Crystal record: Ti2Sn3 (Fdd2)

This crystal was modelled from Ti2In3 (Fdd2; itself a constructed crystal) by replacing In by Sn.

How was it computed?
The geometry is from r2SCAN (VASP, 450 eV cutoff) under symmetry constraints. Values from PBEsol (Quantum ESPRESSO) and the machine-learned potential PET-OMat-S follow a separate relaxation.

Computing times, on virtual CPUs of a shared Intel Xeon server
Method | k-points | One run
r2SCAN (VASP) | 6×6×6 | not given
PBEsol (Quantum ESPRESSO) | 6×6×6 | 4 min on 16 CPUs
PET-OMat-S | n/a | under 1 s on 1 CPU
One run is the wall time to compute the 10-atom cell from scratch, at fixed geometry with those k-points, plus any analysis of its bands, orbitals and charges, which differs between methods.

The cell's proportions changed by 26% as it relaxed. The density of states is a broadened average over interpolated bands, and can be 20% or more from the value at the Fermi level itself.

What does the calculation predict?
Formation energy (eV/atom): r2SCAN gives −0.116, PBEsol gives −0.214, PET-OMat-S gives −0.151
Volume per atom (Å³): r2SCAN gives 21.42, PBEsol gives 20.70, PET-OMat-S gives 21.84
Bulk modulus (GPa): PET-OMat-S gives 76
Density of states at E_F (states/eV per atom): r2SCAN gives 0.72, PBEsol gives 0.81

It has no band gap in r2SCAN, and the states at the Fermi level are mainly Ti d.

What is known of its stability?
At 0 K, PET-OMat-S finds no imaginary vibration in a supercell of 40 atoms.

Where are the atoms?
The crystal is orthorhombic (Fdd2). Its primitive cell in extended XYZ format, in Å:
10
Lattice="0 6.6886 2.607 6.1431 0 2.607 6.1431 6.6886 0" pbc="T T T"
Ti 6.613 10.631 2.425
Ti 5.673 2.747 2.425
Ti 2.601 0.598 1.121
Ti 3.542 6.091 1.121
Sn 6.143 6.689 5.12
Sn 3.072 3.344 1.209
Sn 7.096 5.224 2.43
Sn 5.19 8.153 2.43
Sn 8.262 8.568 3.733
Sn 10.168 11.498 3.733